Relaxed point defects in GeSi4Cl2 (P-3m1)

Each is one defect in a periodic cell, named by the atoms that it adds and removes. Nearby atoms may have rearranged, and its site needn't be the most stable one. Unless it was free, the lattice is the bulk crystal's, which may come from another functional.

One interstitial Ge atom (Cl28Ge15Si56, charge -1, atomic moments summing to 0.3 μB), loosely relaxed in r2SCAN+rVV10:
99
Lattice="-7.7467 -6.7088 0 -9.6833 3.3544 0 1.9367 3.3544 -24.9641" pbc="T T T"
Ge -5.8 -1.203 -24.615
Ge -9.678 -1.131 -24.605
Ge -7.765 2.179 -24.614
Ge -3.853 2.161 -24.591
Ge -0.053 2.159 -24.587
Ge -5.825 5.57 -24.603
Ge -11.622 2.219 -24.155
Si -9.698 -1.232 -22.203
Si -5.852 -1.225 -22.217
Si -7.739 2.139 -22.218
Si -3.864 2.091 -22.185
Si -0.047 2.082 -22.176
Si -5.84 5.483 -22.201
Si -7.775 -2.371 -21.452
Si -5.811 1.013 -21.451
Si -3.899 4.359 -21.484
Si -13.675 0.974 -21.358
Si -9.6 0.977 -21.367
Si -7.775 4.359 -21.441
Si -1.961 1.038 -21.223
Si -11.637 2.028 -20.976
Cl -7.804 -2.309 -19.386
Cl -5.659 1.026 -19.383
Cl -7.82 4.287 -19.371
Cl -3.946 4.487 -19.396
Cl -4.541 -2.577 -19.282
Cl -9.021 0.831 -19.295
Cl -1.987 1.618 -19.224
Ge -11.627 0.871 -18.721
Cl -13.594 -1.091 -16.489
Cl -9.654 -1.098 -16.494
Cl -5.815 -1.057 -16.482
Cl -7.748 2.293 -16.478
Cl -3.922 2.33 -16.482
Cl 0.044 2.315 -16.486
Cl -11.637 2.616 -16.479
Si -9.672 -1.052 -14.421
Si -13.562 -1.045 -14.416
Si -5.808 -1.039 -14.412
Si -7.741 2.314 -14.409
Si -3.879 2.322 -14.416
Si 0.013 2.32 -14.42
Si -11.617 2.357 -14.371
Si -9.676 -3.291 -13.676
Si -5.803 -3.279 -13.663
Si -11.613 0.08 -13.718
Si -7.741 0.071 -13.671
Si -3.882 0.083 -13.655
Si -9.663 3.439 -13.652
Si -5.808 3.428 -13.658
Si -11.601 0.081 -11.363
Si -9.662 -3.288 -11.329
Si -5.79 -3.285 -11.319
Si -7.73 0.071 -11.324
Si -3.862 0.076 -11.314
Si -9.661 3.429 -11.309
Si -5.795 3.429 -11.314
Si -15.472 -2.17 -10.562
Si -11.596 -2.165 -10.596
Si -7.727 -2.173 -10.577
Si -3.85 -2.172 -10.588
Si -9.666 1.181 -10.584
Si -5.797 1.189 -10.564
Si -1.919 1.183 -10.571
Cl -15.463 -2.154 -8.499
Cl -7.725 -2.161 -8.513
Cl -3.83 -2.168 -8.524
Cl -11.59 -2.125 -8.532
Cl -9.674 1.182 -8.52
Cl -5.798 1.197 -8.5
Cl -1.919 1.204 -8.507
Cl -7.702 -4.51 -5.694
Cl -13.554 -1.15 -5.749
Cl -9.705 -1.148 -5.696
Cl -5.816 -1.124 -5.718
Cl -1.937 -1.141 -5.728
Cl -7.737 2.252 -5.69
Cl -3.878 2.251 -5.698
Si -13.558 -1.144 -3.686
Si -5.81 -1.148 -3.651
Si -1.944 -1.15 -3.661
Si -11.623 -4.487 -3.63
Si -7.733 -4.506 -3.626
Si -9.696 -1.147 -3.628
Si -7.74 2.219 -3.622
Si -7.746 -2.256 -2.901
Si -3.873 -2.269 -2.91
Si -15.465 -2.245 -2.862
Si -11.642 -2.242 -2.87
Si -9.684 1.105 -2.902
Si -5.804 1.091 -2.89
Si -1.936 1.093 -2.912
Ge -9.691 -5.646 -0.51
Ge -3.883 -2.387 -0.496
Ge -7.75 -2.281 -0.497
Ge -9.693 1.098 -0.498
Ge -5.804 1.076 -0.48
Ge -15.374 -2.202 -0.439
Ge -11.728 -2.197 -0.449

One interstitial Si atom (Cl28Ge14Si57, charge +2), relaxed in r2SCAN+rVV10:
99
Lattice="-7.7467 -6.7088 0 -9.6833 3.3544 0 1.9367 3.3544 -24.9641" pbc="T T T"
Ge -9.685 -1.123 -24.518
Ge -5.812 -1.118 -24.543
Ge -11.623 2.232 -24.512
Ge -7.75 2.234 -24.516
Ge -3.873 2.231 -24.521
Ge -0.002 2.23 -24.539
Ge -5.814 5.586 -24.547
Si -9.701 -1.118 -22.1
Si -5.818 -1.106 -22.132
Si -11.612 2.232 -22.095
Si -7.756 2.21 -22.096
Si -3.879 2.227 -22.11
Si -0.024 2.217 -22.128
Si -5.797 5.572 -22.135
Si -7.744 -2.24 -21.428
Si -13.568 1.113 -21.43
Si -7.748 4.48 -21.432
Si -9.687 1.116 -21.321
Si -5.808 1.126 -21.341
Si -1.951 1.118 -21.341
Si -3.871 4.462 -21.343
Cl -11.631 -2.238 -19.276
Cl -7.75 -2.237 -19.266
Cl -13.557 1.113 -19.264
Cl -9.686 1.11 -19.256
Cl -5.814 1.102 -19.274
Cl -1.933 1.118 -19.274
Cl -7.74 4.471 -19.266
Si -5.805 -3.361 -17.906
Cl -13.537 -1.134 -16.505
Cl -9.696 -1.129 -16.495
Cl -5.817 -1.087 -16.502
Cl -11.625 2.241 -16.496
Cl -7.74 2.231 -16.495
Cl -3.872 2.233 -16.495
Cl -0.028 2.213 -16.503
Si -13.554 -1.109 -14.352
Si -9.686 -1.111 -14.43
Si -5.812 -1.101 -14.353
Si -11.624 2.249 -14.432
Si -7.744 2.246 -14.43
Si -3.875 2.247 -14.432
Si -0.007 2.242 -14.355
Si -9.703 -3.346 -13.655
Si -11.61 0.013 -13.66
Si -7.767 0.008 -13.658
Si -3.864 0.011 -13.655
Si -9.686 3.337 -13.661
Si -5.814 3.34 -13.656
Si -5.816 -3.353 -13.638
Si -9.68 -3.359 -11.301
Si -5.808 -3.356 -11.283
Si -11.616 -0.003 -11.305
Si -7.744 -0.002 -11.304
Si -3.869 -0.003 -11.301
Si -9.681 3.351 -11.306
Si -5.806 3.351 -11.301
Si -15.494 -2.254 -10.546
Si -11.62 -2.247 -10.549
Si -7.753 -2.244 -10.543
Si -3.868 -2.246 -10.545
Si -9.684 1.107 -10.549
Si -5.81 1.105 -10.548
Si -1.935 1.106 -10.547
Cl -15.496 -2.232 -8.495
Cl -11.611 -2.227 -8.498
Cl -7.744 -2.224 -8.492
Cl -3.868 -2.233 -8.494
Cl -9.679 1.125 -8.498
Cl -5.808 1.126 -8.496
Cl -1.93 1.12 -8.496
Cl -7.742 -4.463 -5.666
Cl -13.542 -1.114 -5.667
Cl -9.685 -1.115 -5.669
Cl -5.807 -1.108 -5.669
Cl -1.941 -1.111 -5.67
Cl -7.74 2.242 -5.668
Cl -3.872 2.255 -5.668
Si -11.621 -4.47 -3.61
Si -7.747 -4.471 -3.609
Si -13.555 -1.119 -3.61
Si -9.687 -1.12 -3.612
Si -5.811 -1.118 -3.612
Si -1.94 -1.119 -3.612
Si -7.745 2.235 -3.611
Si -15.489 -2.227 -2.867
Si -11.617 -2.227 -2.854
Si -7.746 -2.224 -2.863
Si -3.873 -2.229 -2.863
Si -9.681 1.125 -2.87
Si -5.805 1.126 -2.863
Si -1.935 1.127 -2.866
Ge -9.682 -5.579 -0.455
Ge -15.485 -2.221 -0.456
Ge -7.743 -2.217 -0.452
Ge -3.873 -2.231 -0.452
Ge -9.682 1.122 -0.46
Ge -5.802 1.124 -0.452
Ge -11.618 -2.226 -0.44

One interstitial Si atom (Cl28Ge14Si57, charge -2), relaxed in r2SCAN+rVV10:
99
Lattice="-7.7467 -6.7088 0 -9.6833 3.3544 0 1.9367 3.3544 -24.9641" pbc="T T T"
Ge -9.683 -1.116 -24.555
Ge -5.822 -1.097 -24.629
Ge -11.582 2.242 -24.637
Ge -7.732 2.248 -24.591
Ge -3.858 2.229 -24.599
Ge 0.01 2.244 -24.588
Ge -5.787 5.575 -24.629
Si -13.616 -1.066 -22.236
Si -5.96 -1.048 -22.248
Si -11.692 2.224 -22.247
Si -0.071 2.244 -22.18
Si -7.815 2.275 -22.185
Si -3.924 2.254 -22.201
Si -9.766 -1.095 -22.131
Si -13.718 1.211 -21.638
Si -2.011 1.099 -21.469
Si -5.882 1.162 -21.458
Si -7.794 4.528 -21.463
Si -7.835 -2.223 -21.436
Si -9.754 1.155 -21.415
Si -3.964 4.498 -21.431
Si -12.419 0.449 -19.926
Cl -7.745 -2.249 -19.366
Cl -5.812 1.023 -19.392
Cl -1.987 0.995 -19.395
Cl -9.401 1.322 -19.358
Cl -3.934 4.119 -19.371
Cl -7.712 4.567 -19.389
Cl -13.413 0.908 -18.195
Cl -9.722 -1.128 -16.43
Cl -5.95 -1.074 -16.367
Cl -7.751 2.182 -16.369
Cl -3.899 2.162 -16.397
Cl 0.02 2.234 -16.411
Cl -13.626 -1.529 -16.306
Cl -11.391 2.423 -16.335
Si -9.694 -1.12 -14.357
Si -13.569 -1.182 -14.274
Si -5.833 -1.112 -14.303
Si -7.748 2.227 -14.301
Si -3.879 2.224 -14.327
Si 0.001 2.235 -14.341
Si -11.588 2.26 -14.288
Si -9.682 -3.361 -13.618
Si -5.806 -3.364 -13.601
Si -11.624 -0.008 -13.628
Si -7.764 -0.009 -13.571
Si -3.871 -0.011 -13.595
Si -5.802 3.309 -13.521
Si -9.658 3.365 -13.545
Si -9.667 -3.364 -11.276
Si -5.793 -3.364 -11.26
Si -11.604 -0.009 -11.282
Si -3.859 -0.01 -11.255
Si -7.74 -0.01 -11.237
Si -5.789 3.32 -11.194
Si -9.65 3.358 -11.215
Si -7.728 -2.255 -10.53
Si -3.848 -2.252 -10.539
Si -15.458 -2.241 -10.488
Si -11.59 -2.246 -10.528
Si -9.67 1.108 -10.517
Si -5.791 1.083 -10.486
Si -1.917 1.11 -10.525
Cl -11.554 -2.195 -8.46
Cl -7.727 -2.246 -8.462
Cl -3.835 -2.236 -8.471
Cl -1.933 1.158 -8.457
Cl -15.442 -2.181 -8.421
Cl -9.682 1.127 -8.449
Cl -5.784 1.067 -8.419
Cl -7.726 -4.452 -5.724
Cl -11.583 -4.442 -5.742
Cl -13.517 -1.101 -5.72
Cl -9.656 -1.077 -5.74
Cl -5.769 -1.1 -5.738
Cl -1.899 -1.082 -5.738
Cl -7.716 2.261 -5.722
Si -11.602 -4.462 -3.676
Si -7.734 -4.459 -3.656
Si -13.539 -1.111 -3.651
Si -9.668 -1.103 -3.673
Si -5.79 -1.108 -3.671
Si -1.921 -1.102 -3.671
Si -7.729 2.248 -3.654
Si -15.483 -2.215 -2.911
Si -11.596 -2.224 -2.922
Si -7.732 -2.208 -2.934
Si -3.854 -2.214 -2.927
Si -9.674 1.138 -2.92
Si -5.785 1.133 -2.926
Si -1.929 1.136 -2.917
Ge -9.69 -5.574 -0.515
Ge -15.483 -2.218 -0.51
Ge -11.587 -2.238 -0.521
Ge -7.733 -2.203 -0.536
Ge -3.854 -2.215 -0.53
Ge -9.679 1.134 -0.522
Ge -5.781 1.119 -0.527

One interstitial Si atom (Cl28Ge14Si57, charge -1, atomic moments summing to 0.2 μB), loosely relaxed in r2SCAN+rVV10:
99
Lattice="-7.7467 -6.7088 0 -9.6833 3.3544 0 1.9367 3.3544 -24.9641" pbc="T T T"
Ge -9.685 -1.116 -24.559
Ge -5.825 -1.097 -24.628
Ge -11.585 2.242 -24.642
Ge -7.735 2.247 -24.592
Ge -3.863 2.23 -24.601
Ge 0.007 2.245 -24.591
Ge -5.793 5.575 -24.637
Si -11.69 2.233 -22.253
Si -13.615 -1.064 -22.243
Si -5.952 -1.048 -22.242
Si -0.07 2.25 -22.181
Si -7.812 2.279 -22.186
Si -3.926 2.258 -22.2
Si -9.762 -1.093 -22.133
Si -13.705 1.213 -21.622
Si -2.009 1.107 -21.467
Si -5.881 1.164 -21.453
Si -7.791 4.534 -21.462
Si -7.829 -2.218 -21.429
Si -9.751 1.162 -21.417
Si -3.961 4.504 -21.428
Si -12.406 0.435 -19.913
Cl -7.742 -2.243 -19.362
Cl -5.818 1.033 -19.389
Cl -1.988 0.998 -19.396
Cl -9.425 1.333 -19.357
Cl -3.939 4.124 -19.369
Cl -7.703 4.574 -19.391
Cl -13.384 0.908 -18.182
Cl -9.709 -1.126 -16.439
Cl -5.934 -1.072 -16.374
Cl -7.741 2.179 -16.375
Cl -3.89 2.165 -16.403
Cl 0.031 2.24 -16.419
Cl -13.623 -1.533 -16.311
Cl -11.376 2.44 -16.337
Si -9.684 -1.121 -14.372
Si 0.008 2.236 -14.354
Si -13.562 -1.181 -14.284
Si -5.823 -1.112 -14.314
Si -7.74 2.227 -14.312
Si -3.872 2.226 -14.338
Si -11.579 2.264 -14.296
Si -9.678 -3.363 -13.616
Si -5.804 -3.368 -13.597
Si -11.619 -0.01 -13.63
Si -7.76 -0.013 -13.57
Si -3.868 -0.012 -13.594
Si -5.801 3.308 -13.519
Si -9.654 3.364 -13.54
Si -9.665 -3.368 -11.267
Si -5.791 -3.37 -11.252
Si -11.603 -0.013 -11.277
Si -7.739 -0.017 -11.23
Si -3.856 -0.015 -11.248
Si -5.788 3.319 -11.187
Si -9.651 3.353 -11.206
Si -11.592 -2.252 -10.507
Si -7.731 -2.263 -10.506
Si -3.851 -2.259 -10.516
Si -15.464 -2.25 -10.467
Si -9.674 1.099 -10.497
Si -5.794 1.078 -10.472
Si -1.921 1.104 -10.502
Cl -3.837 -2.244 -8.454
Cl -7.73 -2.255 -8.443
Cl -15.447 -2.194 -8.406
Cl -11.56 -2.199 -8.445
Cl -9.69 1.117 -8.434
Cl -5.792 1.061 -8.411
Cl -1.94 1.15 -8.439
Cl -11.595 -4.444 -5.751
Cl -7.735 -4.455 -5.732
Cl -13.524 -1.101 -5.729
Cl -9.662 -1.083 -5.745
Cl -5.778 -1.101 -5.745
Cl -1.912 -1.083 -5.745
Cl -7.724 2.258 -5.733
Si -11.609 -4.46 -3.688
Si -7.74 -4.457 -3.667
Si -13.544 -1.108 -3.664
Si -9.675 -1.101 -3.682
Si -5.796 -1.106 -3.682
Si -1.928 -1.1 -3.682
Si -7.735 2.251 -3.668
Si -15.486 -2.212 -2.921
Si -11.601 -2.223 -2.93
Si -7.736 -2.206 -2.94
Si -3.858 -2.212 -2.934
Si -9.677 1.141 -2.931
Si -5.79 1.138 -2.935
Si -1.933 1.14 -2.925
Ge -9.691 -5.573 -0.522
Ge -15.485 -2.217 -0.518
Ge -11.587 -2.237 -0.527
Ge -7.735 -2.202 -0.541
Ge -3.856 -2.212 -0.535
Ge -9.681 1.134 -0.531
Ge -5.782 1.122 -0.533

One interstitial Cl atom (Cl29Ge14Si56, charge +1), loosely relaxed in r2SCAN+rVV10:
99
Lattice="-7.7467 -6.7088 0 -9.6833 3.3544 0 1.9367 3.3544 -24.9641" pbc="T T T"
Ge -9.678 -1.119 -24.513
Ge -5.804 -1.119 -24.503
Ge -11.617 2.238 -24.512
Ge -7.751 2.229 -24.512
Ge -3.873 2.23 -24.521
Ge -0.002 2.235 -24.522
Ge -5.808 5.591 -24.504
Si -13.554 -1.125 -22.098
Si -9.676 -1.123 -22.113
Si -5.805 -1.124 -22.1
Si -11.617 2.229 -22.108
Si -7.746 2.224 -22.111
Si -3.872 2.225 -22.12
Si -0.004 2.232 -22.121
Si -7.741 -2.239 -21.357
Si -9.681 1.115 -21.354
Si -5.806 1.119 -21.353
Si -1.935 1.117 -21.36
Si -7.754 4.467 -21.374
Si -3.86 4.465 -21.372
Si -13.55 1.117 -21.349
Cl -7.729 -2.247 -19.298
Cl -13.547 1.112 -19.291
Cl -9.692 1.1 -19.295
Cl -5.809 1.125 -19.295
Cl -1.94 1.11 -19.302
Cl -7.81 4.441 -19.318
Cl -3.811 4.428 -19.315
Cl -13.551 -1.505 -16.827
Cl -9.621 -1.221 -16.528
Cl -5.77 -1.091 -16.49
Cl -3.82 2.103 -16.457
Cl -7.821 2.158 -16.507
Cl -0.022 2.176 -16.514
Cl -11.647 2.261 -16.493
Si -13.558 -1.195 -14.816
Si -9.61 -1.208 -14.473
Si -0.065 2.145 -14.459
Si -7.749 2.203 -14.453
Si -5.813 -1.135 -14.431
Si -11.615 2.207 -14.436
Si -3.884 2.165 -14.4
Si -5.866 -3.411 -13.809
Si -11.569 -0.067 -13.836
Si -9.697 -3.412 -13.656
Si -7.741 -0.025 -13.67
Si -9.683 3.292 -13.665
Si -5.813 3.36 -13.747
Si -3.874 -0.077 -13.588
Cl -13.546 0.036 -12.491
Si -5.803 3.422 -11.386
Si -9.684 -3.336 -11.302
Si -7.73 0.052 -11.316
Si -9.68 3.415 -11.314
Si -3.866 -0.015 -11.224
Si -11.562 0.052 -11.161
Si -5.857 -3.295 -11.149
Si -5.795 1.181 -10.568
Si -15.491 -2.213 -10.545
Si -11.614 -2.225 -10.548
Si -7.813 -2.154 -10.499
Si -1.931 1.144 -10.519
Si -9.614 1.209 -10.516
Si -3.87 -2.17 -10.145
Cl -15.456 -2.251 -8.487
Cl -11.66 -2.255 -8.489
Cl -9.656 1.18 -8.46
Cl -5.857 1.248 -8.511
Cl -1.86 1.189 -8.465
Cl -7.808 -2.136 -8.444
Cl -3.885 -1.857 -8.134
Cl -7.733 -4.46 -5.672
Cl -13.56 -1.115 -5.674
Cl -9.697 -1.106 -5.669
Cl -5.874 -1.07 -5.651
Cl -1.872 -1.082 -5.651
Cl -7.742 2.248 -5.667
Cl -3.872 2.234 -5.671
Si -11.621 -4.472 -3.613
Si -7.746 -4.469 -3.613
Si -13.56 -1.117 -3.616
Si -9.687 -1.115 -3.61
Si -5.822 -1.108 -3.596
Si -1.927 -1.111 -3.596
Si -7.746 2.24 -3.608
Si -15.494 -2.228 -2.856
Si -11.622 -2.229 -2.863
Si -7.753 -2.231 -2.855
Si -3.874 -2.227 -2.873
Si -1.934 1.131 -2.855
Si -9.677 1.124 -2.849
Si -5.809 1.132 -2.849
Ge -9.676 -5.583 -0.454
Ge -15.491 -2.232 -0.452
Ge -11.624 -2.236 -0.461
Ge -7.752 -2.237 -0.454
Ge -3.873 -2.236 -0.468
Ge -9.679 1.118 -0.449
Ge -5.809 1.122 -0.449

One interstitial Cl atom (Cl29Ge14Si56, charge -1), loosely relaxed in r2SCAN+rVV10:
99
Lattice="-7.7467 -6.7088 0 -9.6833 3.3544 0 1.9367 3.3544 -24.9641" pbc="T T T"
Ge -9.674 -1.107 -24.638
Ge -5.799 -1.142 -24.632
Ge -7.751 2.222 -24.648
Ge -3.868 2.231 -24.649
Ge -0.02 2.223 -24.635
Ge -5.824 5.588 -24.647
Ge -11.629 2.228 -24.218
Si -7.731 2.214 -22.258
Si -3.877 2.239 -22.258
Si -5.831 5.572 -22.254
Si -9.688 -1.14 -22.24
Si -5.815 -1.127 -22.232
Si 0.003 2.215 -22.235
Si -7.748 -2.25 -21.474
Si -5.777 1.117 -21.49
Si -7.76 4.435 -21.485
Si -3.893 4.493 -21.496
Si -9.559 1.049 -21.363
Si -1.951 1.232 -21.361
Si -13.668 1.037 -21.348
Si -11.619 2.212 -21.213
Cl -7.767 -2.264 -19.411
Cl -11.733 -2.01 -19.435
Cl -14.266 0.627 -19.406
Cl -8.869 0.757 -19.43
Cl -5.548 1.113 -19.43
Cl -2.04 1.943 -19.415
Cl -7.874 4.25 -19.425
Cl -11.592 2.203 -19.097
Cl -13.532 -1.119 -16.424
Cl -9.712 -1.111 -16.432
Cl -5.797 -1.099 -16.429
Cl -3.893 2.203 -16.422
Cl 0.002 2.205 -16.43
Cl -7.778 2.254 -16.42
Cl -11.643 2.245 -16.253
Si -13.556 -1.101 -14.367
Si -9.692 -1.1 -14.374
Si -5.811 -1.097 -14.371
Si -3.879 2.246 -14.366
Si -0.003 2.247 -14.372
Si -7.755 2.254 -14.363
Si -11.628 2.255 -14.215
Si -9.69 -3.348 -13.617
Si -5.816 -3.345 -13.617
Si -11.626 -0.012 -13.559
Si -7.756 0.006 -13.612
Si -9.675 3.372 -13.554
Si -5.817 3.361 -13.609
Si -3.901 0.018 -13.549
Si -9.68 -3.359 -11.266
Si -5.807 -3.353 -11.266
Si -7.748 0.001 -11.261
Si -5.808 3.354 -11.257
Si -11.619 -0.014 -11.219
Si -3.884 0.008 -11.209
Si -9.67 3.359 -11.213
Si -11.618 -2.26 -10.485
Si -15.483 -2.237 -10.483
Si -7.748 -2.246 -10.508
Si -3.879 -2.247 -10.486
Si -9.683 1.105 -10.48
Si -5.826 1.115 -10.477
Si -1.936 1.113 -10.478
Cl -7.742 -2.231 -8.452
Cl -11.607 -2.276 -8.43
Cl -15.448 -2.188 -8.429
Cl -3.89 -2.239 -8.43
Cl -9.674 1.115 -8.424
Cl -5.861 1.148 -8.422
Cl -1.93 1.149 -8.422
Cl -13.544 -1.114 -5.758
Cl -7.695 -4.495 -5.738
Cl -11.611 -4.417 -5.737
Cl -9.71 -1.134 -5.739
Cl -5.785 -1.122 -5.74
Cl -1.983 -1.126 -5.744
Cl -7.74 2.293 -5.736
Si -11.617 -4.454 -3.666
Si -7.728 -4.477 -3.666
Si -13.552 -1.115 -3.691
Si -9.693 -1.119 -3.667
Si -5.8 -1.125 -3.668
Si -1.948 -1.123 -3.672
Si -7.737 2.252 -3.665
Si -9.677 1.134 -2.952
Si -1.929 1.128 -2.951
Si -15.464 -2.214 -2.891
Si -11.634 -2.212 -2.892
Si -7.745 -2.227 -2.946
Si -3.869 -2.247 -2.897
Si -5.799 1.126 -2.944
Ge -9.676 -5.588 -0.554
Ge -9.686 1.126 -0.555
Ge -3.875 -2.326 -0.478
Ge -15.403 -2.185 -0.469
Ge -11.702 -2.174 -0.471
Ge -7.747 -2.238 -0.549
Ge -5.8 1.131 -0.545

Ge in place of one Cl atom (Cl27Ge15Si56, charge +1), loosely relaxed in r2SCAN+rVV10:
98
Lattice="-7.7467 -6.7088 0 -9.6833 3.3544 0 1.9367 3.3544 -24.9641" pbc="T T T"
Ge -5.809 -1.129 -24.6
Ge -0.008 2.224 -24.556
Ge -5.809 5.593 -24.603
Ge -9.682 -1.128 -24.505
Ge -7.754 2.236 -24.488
Ge -3.881 2.23 -24.522
Ge -11.655 2.211 -24.444
Si -13.561 -1.109 -22.216
Si -5.808 -1.149 -22.218
Si -0.044 2.186 -22.15
Si -9.713 -1.133 -22.081
Si -7.779 2.199 -22.058
Si -3.902 2.218 -22.11
Si -11.718 2.177 -22.002
Si -7.73 -2.257 -21.484
Si -7.732 4.493 -21.477
Si -5.822 1.069 -21.375
Si -3.917 4.469 -21.376
Si -9.73 1.107 -21.299
Si -1.974 1.095 -21.332
Si -13.683 1.048 -21.247
Cl -7.396 -2.254 -19.344
Cl -11.711 -2.152 -19.305
Cl -5.735 0.953 -19.306
Cl -1.904 1.177 -19.268
Cl -7.578 4.802 -19.336
Cl -9.686 1.091 -19.234
Ge -4.91 -2.823 -18.861
Cl -13.46 -1.224 -16.458
Cl -9.672 -1.116 -16.482
Cl -5.875 -0.968 -16.457
Cl -11.669 2.226 -16.489
Cl -7.753 2.249 -16.487
Cl -3.863 2.235 -16.481
Cl 0.021 2.246 -16.495
Si -13.542 -1.111 -14.373
Si -9.679 -1.099 -14.414
Si -5.818 -1.074 -14.371
Si -11.632 2.255 -14.416
Si -7.749 2.26 -14.42
Si -3.87 2.258 -14.416
Si 0.002 2.258 -14.421
Si -9.684 -3.343 -13.664
Si -5.811 -3.338 -13.677
Si -9.691 3.365 -13.674
Si -11.612 0.014 -13.65
Si -7.764 0.024 -13.636
Si -3.873 0.02 -13.642
Si -5.813 3.349 -13.645
Si -9.678 -3.35 -11.311
Si -5.804 -3.348 -11.32
Si -11.613 0.006 -11.299
Si -7.749 0.011 -11.287
Si -3.866 0.007 -11.292
Si -9.682 3.36 -11.318
Si -5.806 3.356 -11.296
Si -15.496 -2.239 -10.558
Si -11.616 -2.241 -10.552
Si -7.746 -2.241 -10.555
Si -3.873 -2.242 -10.552
Si -9.687 1.122 -10.54
Si -5.809 1.113 -10.54
Si -1.931 1.117 -10.547
Cl -15.5 -2.215 -8.499
Cl -11.607 -2.225 -8.493
Cl -7.735 -2.231 -8.496
Cl -3.881 -2.234 -8.494
Cl -9.691 1.147 -8.483
Cl -5.803 1.131 -8.481
Cl -1.923 1.138 -8.489
Cl -11.621 -4.412 -5.668
Cl -7.754 -4.448 -5.68
Cl -13.503 -1.104 -5.68
Cl -9.71 -1.13 -5.665
Cl -5.792 -1.12 -5.669
Cl -1.964 -1.121 -5.67
Cl -7.749 2.219 -5.681
Si -11.625 -4.462 -3.612
Si -7.753 -4.468 -3.622
Si -13.552 -1.12 -3.626
Si -9.699 -1.123 -3.608
Si -5.812 -1.124 -3.612
Si -1.952 -1.125 -3.613
Si -7.749 2.229 -3.623
Si -15.487 -2.226 -2.902
Si -7.753 -2.22 -2.867
Si -9.689 1.122 -2.877
Si -5.802 1.123 -2.874
Si -1.943 1.124 -2.881
Si -11.628 -2.226 -2.822
Si -3.881 -2.242 -2.847
Ge -9.693 -5.586 -0.475
Ge -15.478 -2.218 -0.502
Ge -7.756 -2.215 -0.458
Ge -9.685 1.114 -0.471
Ge -5.791 1.119 -0.467
Ge -3.884 -2.259 -0.432
Ge -11.635 -2.218 -0.399

Ge in place of one Cl atom (Cl27Ge15Si56, charge -1), relaxed in r2SCAN+rVV10:
98
Lattice="-7.7467 -6.7088 0 -9.6833 3.3544 0 1.9367 3.3544 -24.9641" pbc="T T T"
Ge -0.012 2.202 -24.553
Ge -9.701 -1.144 -24.548
Ge -5.826 -1.14 -24.522
Ge -11.635 2.206 -24.532
Ge -7.763 2.213 -24.546
Ge -3.877 2.214 -24.548
Ge -5.827 5.565 -24.533
Si -0.021 2.2 -22.155
Si -9.707 -1.147 -22.147
Si -5.834 -1.143 -22.112
Si -11.639 2.205 -22.123
Si -7.769 2.213 -22.143
Si -3.886 2.213 -22.148
Si -5.832 5.561 -22.125
Si -7.778 -2.272 -21.417
Si -13.58 1.097 -21.377
Si -9.697 1.093 -21.386
Si -5.824 1.114 -21.401
Si -1.957 1.096 -21.39
Si -7.771 4.452 -21.386
Si -3.892 4.454 -21.385
Cl -7.835 -2.383 -19.35
Cl -13.599 1.083 -19.304
Cl -9.681 1.069 -19.317
Cl -1.97 1.071 -19.323
Cl -5.8 1.18 -19.33
Cl -7.792 4.435 -19.32
Cl -3.889 4.459 -19.318
Ge -6.542 -0.823 -16.764
Cl -11.697 2.235 -16.452
Cl -3.87 2.266 -16.452
Cl -13.564 -1.088 -16.439
Cl -9.32 -1.003 -16.386
Cl 0.026 2.199 -16.438
Cl -7.808 2.279 -16.409
Si -5.862 -1.128 -14.464
Si -13.547 -1.113 -14.363
Si -3.877 2.233 -14.378
Si 0.032 2.248 -14.367
Si -11.649 2.262 -14.377
Si -9.62 -1.091 -14.283
Si -7.757 2.237 -14.327
Si -11.605 0.015 -13.658
Si -3.932 -0.017 -13.656
Si -9.67 -3.363 -13.643
Si -5.777 -3.348 -13.617
Si -9.699 3.362 -13.619
Si -5.804 3.354 -13.625
Si -7.696 0.003 -13.537
Si -5.795 -3.352 -11.275
Si -9.669 -3.341 -11.294
Si -11.6 0.021 -11.306
Si -3.874 0.019 -11.304
Si -9.688 3.374 -11.274
Si -5.801 3.376 -11.278
Si -7.732 0.029 -11.202
Si -11.603 -2.221 -10.551
Si -3.86 -2.225 -10.559
Si -15.492 -2.228 -10.531
Si -7.731 -2.238 -10.525
Si -9.685 1.139 -10.509
Si -5.787 1.139 -10.504
Si -1.941 1.126 -10.539
Cl -15.466 -2.251 -8.464
Cl -7.732 -2.257 -8.459
Cl -11.586 -2.184 -8.485
Cl -3.844 -2.211 -8.492
Cl -1.944 1.162 -8.474
Cl -9.734 1.158 -8.444
Cl -5.729 1.168 -8.441
Cl -7.746 -4.485 -5.671
Cl -13.571 -1.134 -5.679
Cl -9.678 -1.123 -5.677
Cl -5.817 -1.124 -5.68
Cl -1.949 -1.11 -5.675
Cl -7.747 2.242 -5.679
Cl -3.864 2.243 -5.676
Si -11.629 -4.491 -3.612
Si -7.757 -4.493 -3.608
Si -13.571 -1.14 -3.615
Si -9.694 -1.14 -3.613
Si -5.823 -1.139 -3.615
Si -1.949 -1.136 -3.611
Si -7.758 2.219 -3.615
Si -3.885 -2.252 -2.872
Si -15.505 -2.248 -2.858
Si -11.633 -2.247 -2.869
Si -7.757 -2.249 -2.864
Si -9.691 1.106 -2.875
Si -5.821 1.107 -2.873
Si -1.946 1.107 -2.86
Ge -9.693 -5.603 -0.455
Ge -3.882 -2.26 -0.47
Ge -15.509 -2.247 -0.451
Ge -11.634 -2.246 -0.465
Ge -7.756 -2.247 -0.458
Ge -9.69 1.105 -0.473
Ge -5.827 1.109 -0.47
